Relaxed surfaces of Fe5B6 (Cmmm)

Miller indices refer to the conventional cell with roughly a = 3.0 Å, b = 20.2 Å, c = 2.9 Å. A slab's termination, or an adsorbate's site, needn't be the most stable one. Unless it was free, the lattice is the bulk crystal's, which may come from another functional.

A (131) slab (36 B and 30 Fe atoms, net moment 61.4 μB), relaxed in r2SCAN:
66
Lattice="4.1258 0 0 1.0022 10.6285 0 0 0 24.9173" pbc="T T F"
B 3.128 1.511 7.069
B 4.157 5.389 7.199
B 1.069 9.208 7.286
B 0.056 0.228 7.366
Fe 1.126 2.021 7.357
Fe 2.154 5.919 7.453
Fe 3.167 10.05 7.589
Fe 3.166 3.509 7.722
B 1.083 4.109 7.652
B 2.159 8.013 7.709
Fe 4.213 7.403 7.82
B 1.045 0.749 8.954
B 2.077 4.705 9.13
Fe 3.158 1.369 9.219
B 3.111 8.604 9.176
Fe 4.17 5.307 9.358
Fe 1.063 9.422 9.542
Fe 1.061 2.896 9.646
Fe 2.096 6.844 9.762
B 3.104 10.228 9.751
B 3.131 3.471 9.855
B 4.162 7.415 9.944
B 3.133 0.226 11.015
B 4.16 4.147 11.143
Fe 1.069 0.778 11.156
B 1.064 8.009 11.231
Fe 2.096 4.708 11.283
Fe 3.116 8.815 11.476
Fe 3.141 2.302 11.638
B 1.062 9.646 11.733
B 1.078 2.865 11.824
Fe 4.165 6.246 11.754
B 2.101 6.767 11.922
B 2.103 10.286 12.995
B 2.123 3.56 13.093
Fe 3.163 0.178 13.163
B 3.142 7.408 13.185
Fe 4.186 4.123 13.279
Fe 1.088 8.239 13.441
Fe 1.106 1.717 13.634
B 3.14 9.045 13.686
B 3.167 2.278 13.775
Fe 2.133 5.647 13.761
B 4.194 6.199 13.902
B 4.167 9.638 14.974
B 4.196 2.954 15.062
B 1.099 6.825 15.166
Fe 2.108 10.21 15.156
Fe 2.14 3.529 15.271
Fe 3.141 7.632 15.375
Fe 3.157 1.117 15.559
Fe 4.169 5.056 15.699
B 1.092 8.449 15.742
B 1.125 1.719 15.787
B 2.157 5.676 15.963
Fe 4.117 9.65 17.097
Fe 4.162 2.915 17.195
B 2.044 9.041 17.209
B 2.119 2.316 17.265
Fe 1.037 7.003 17.328
Fe 1.047 0.506 17.464
Fe 2.075 4.403 17.56
B 3.146 6.196 17.551
B 3.135 7.846 17.631
B 3.17 1.036 17.718
B 4.199 4.913 17.848

A (111) slab (36 B and 30 Fe atoms, net moment 60.8 μB), relaxed in r2SCAN:
66
Lattice="4.1258 0 0 -1.0412 10.2203 0 0 0 26.0849" pbc="T T F"
B 3.13 1.762 7.055
Fe 1.117 2.343 7.249
Fe 3.187 3.805 7.406
B 1.08 4.413 7.359
B 0.064 0.576 7.613
B 3.155 9.163 7.841
Fe 1.125 10.07 7.98
B 2.128 5.429 8.277
Fe 0.09 5.924 8.546
B 0.108 8.064 8.505
Fe 2.174 7.53 8.722
B 1.046 1.403 9.078
Fe 3.157 2.054 9.219
Fe 1.08 3.621 9.383
B 3.117 4.281 9.4
B 1.058 8.939 9.814
Fe -0.985 9.815 10.017
B 2.098 0.418 10.074
B 0.037 5.146 10.541
Fe 2.096 5.729 10.558
Fe 0.044 7.332 10.711
B 2.107 7.912 10.784
B 3.128 1.27 11.201
Fe 1.069 1.848 11.235
Fe 3.133 3.438 11.393
B 1.071 4.024 11.476
B 3.146 8.744 11.929
Fe 1.07 9.592 12.026
B 0.058 0.226 12.129
B 2.122 4.948 12.58
Fe 0.054 5.526 12.625
Fe 2.122 7.122 12.772
B 0.063 7.661 12.835
B 1.095 1.102 13.25
Fe 3.162 1.641 13.313
Fe 1.104 3.237 13.46
B 3.162 3.815 13.505
B 1.1 8.537 13.956
Fe -0.953 9.392 14.059
B 2.138 0.019 14.156
B 0.087 4.739 14.609
Fe 2.151 5.325 14.692
Fe 0.089 6.915 14.85
B 2.156 7.493 14.884
B 3.177 0.851 15.301
Fe 1.115 1.431 15.374
Fe 3.187 3.035 15.527
B 1.121 3.617 15.543
B 3.186 8.345 16.011
Fe 1.102 9.168 16.068
B -0.941 10.044 16.271
B 2.167 4.482 16.685
Fe 0.078 5.142 16.702
Fe 2.127 6.709 16.866
B 0.112 7.361 17.007
Fe 3.11 1.233 17.363
Fe 1.068 2.84 17.539
B 1.05 0.699 17.58
B 3.156 3.334 17.807
Fe 3.117 8.914 18.105
B 1.087 9.821 18.244
B 1.094 8.187 18.472
B 0.078 4.35 18.726
Fe 2.097 4.958 18.679
Fe 0.041 6.42 18.836
B 2.154 7.001 19.03

A (101) slab (60 B and 50 Fe atoms, net moment 104.3 μB), relaxed in r2SCAN:
110
Lattice="4.1258 0 0 0 20.3363 0 0 0 23.4225" pbc="T T F"
B 3.079 1.912 7.022
B 3.079 18.425 7.022
Fe 0.96 2.512 7.144
B 1.007 4.581 7.072
B 3.063 9.349 7.078
B 3.063 10.987 7.078
B 1.007 15.755 7.072
Fe 0.96 17.825 7.144
Fe 3.024 3.976 7.173
Fe 3.024 16.36 7.173
Fe 0.968 10.168 7.257
B 2.022 0.843 7.816
B 1.989 8.307 7.848
B 1.989 12.03 7.848
B 2.022 19.493 7.816
B 4.084 5.664 7.896
B 4.084 14.672 7.896
Fe 4.046 0 8.065
Fe 2 6.19 8.123
Fe 4.05 7.792 8.127
Fe 4.05 12.544 8.127
Fe 2 14.147 8.123
B 1.029 1.74 9.074
B 3.091 4.632 9.124
B 1.036 9.302 9.133
B 1.036 11.034 9.133
B 3.091 15.704 9.124
B 1.029 18.596 9.074
Fe 3.051 2.402 9.154
Fe 1.001 3.974 9.164
Fe 3.069 10.168 9.227
Fe 1.001 16.363 9.164
Fe 3.051 17.934 9.154
Fe 2.044 0 10.146
B 4.101 0.853 10.135
Fe 4.114 6.19 10.141
Fe 4.114 14.146 10.141
B 4.101 19.483 10.135
B 2.046 5.593 10.182
Fe 2.043 7.784 10.152
B 4.105 8.369 10.171
B 4.105 11.967 10.171
Fe 2.043 12.552 10.152
B 2.046 14.743 10.182
B 3.078 1.818 11.201
Fe 1.011 2.385 11.182
Fe 3.069 3.982 11.194
B 1.011 4.568 11.218
B 3.066 9.314 11.217
Fe 1.003 10.168 11.234
B 3.066 11.022 11.217
B 1.011 15.768 11.218
Fe 3.069 16.354 11.194
Fe 1.011 17.951 11.182
B 3.078 18.519 11.201
Fe 4.086 0 12.188
B 2.023 0.854 12.206
B 4.078 5.6 12.205
Fe 2.02 6.186 12.229
Fe 4.078 7.783 12.24
B 2.011 8.351 12.221
B 2.011 11.986 12.221
Fe 4.078 12.553 12.24
Fe 2.02 14.15 12.229
B 4.078 14.736 12.205
B 2.023 19.483 12.206
B 3.043 4.575 13.24
B 3.043 15.761 13.24
B 0.984 1.799 13.251
Fe 3.046 2.384 13.271
Fe 0.975 3.978 13.282
B 0.988 9.315 13.287
Fe 3.045 10.168 13.277
B 0.988 11.022 13.287
Fe 0.975 16.358 13.282
Fe 3.046 17.952 13.271
B 0.984 18.538 13.251
Fe 2.02 0 14.196
B 4.053 0.866 14.289
B 1.998 5.536 14.298
Fe 4.088 6.194 14.258
Fe 2.038 7.766 14.268
B 4.06 8.428 14.349
B 4.06 11.909 14.349
Fe 2.038 12.57 14.268
Fe 4.088 14.142 14.258
B 1.998 14.801 14.298
B 4.053 19.471 14.289
Fe 1.039 2.376 15.295
Fe 3.089 3.979 15.3
Fe 3.089 16.358 15.3
Fe 1.039 17.961 15.295
Fe 1.043 10.168 15.358
B 1.005 4.504 15.527
B 1.005 15.832 15.527
B 3.1 1.862 15.575
B 3.067 9.325 15.607
B 3.067 11.012 15.607
B 3.1 18.475 15.575
Fe 4.121 0 16.166
Fe 2.065 6.192 16.249
Fe 2.065 14.145 16.249
B 2.026 0.819 16.344
Fe 0.003 7.656 16.278
Fe 0.003 12.68 16.278
B 2.026 19.517 16.344
B 4.082 5.587 16.351
B 2.01 8.257 16.4
B 2.01 12.08 16.4
B 4.082 14.749 16.351

A (151) slab (36 B and 30 Fe atoms, net moment 61.4 μB), relaxed in r2SCAN with the first 24 atoms held:
66
Lattice="4.1258 0 0 -1.0802 11.4011 0 0 0 24.8752" pbc="T T F"
B 3.104 9.365 10.446
B 0.039 3.122 10.749
Fe 3.143 1.229 10.946
Fe 2.102 3.64 11.012
B 1.08 1.748 11.209
B 1.061 6.906 11.512
Fe 0.039 5.078 11.741
B 0.019 9.764 11.805
Fe 3.124 7.669 11.899
B 2.102 5.574 11.993
Fe 2.082 10.26 12.057
B 1.061 8.432 12.286
B 2.121 2.189 12.589
Fe 1.1 0.296 12.786
Fe 0.058 2.707 12.852
B 3.163 0.815 13.049
B 3.143 5.973 13.352
Fe 2.121 4.145 13.581
B 2.102 8.831 13.645
Fe 1.08 6.736 13.739
B 0.058 4.641 13.833
Fe 0.039 9.327 13.896
B 3.143 7.499 14.126
B 0.078 1.256 14.429
B 0.047 5.039 7.102
Fe 3.176 3.15 7.344
Fe 2.174 5.522 7.444
B 1.068 3.731 7.488
B 1.054 8.77 7.842
B 1.023 0.25 8.125
Fe 0.083 6.915 8.07
B 2.157 7.534 8.066
B 1.041 10.373 8.224
Fe 3.145 9.57 8.289
Fe 3.163 0.744 8.454
B 2.061 4.043 8.938
Fe 1.063 2.151 8.988
Fe 0.039 4.589 9.246
B 3.118 2.672 9.378
B 3.108 7.864 9.604
Fe 2.092 6.033 9.881
B 2.039 10.65 9.876
Fe 1.065 8.614 10.101
B 0.032 6.558 10.151
Fe 0.025 11.198 10.225
Fe 2.089 10.76 14.603
Fe 2.139 1.777 14.72
B 0.057 11.288 14.928
B 1.09 5.037 15.175
Fe 0.04 3.206 15.399
Fe 3.128 5.806 15.518
B 0.062 7.901 15.484
B 2.153 3.766 15.756
Fe 2.129 8.402 15.844
B 1.081 6.56 15.991
Fe 0.029 9.825 16.404
B 2.144 0.243 16.485
Fe 0.061 0.844 16.517
B 2.148 10.323 16.704
Fe 2.083 2.251 17.126
Fe 1.034 4.828 17.307
B 3.147 4.011 17.426
B 2.087 6.825 17.384
B 0.083 2.701 17.496
Fe -0.023 7.416 17.503
B 3.144 5.615 17.806
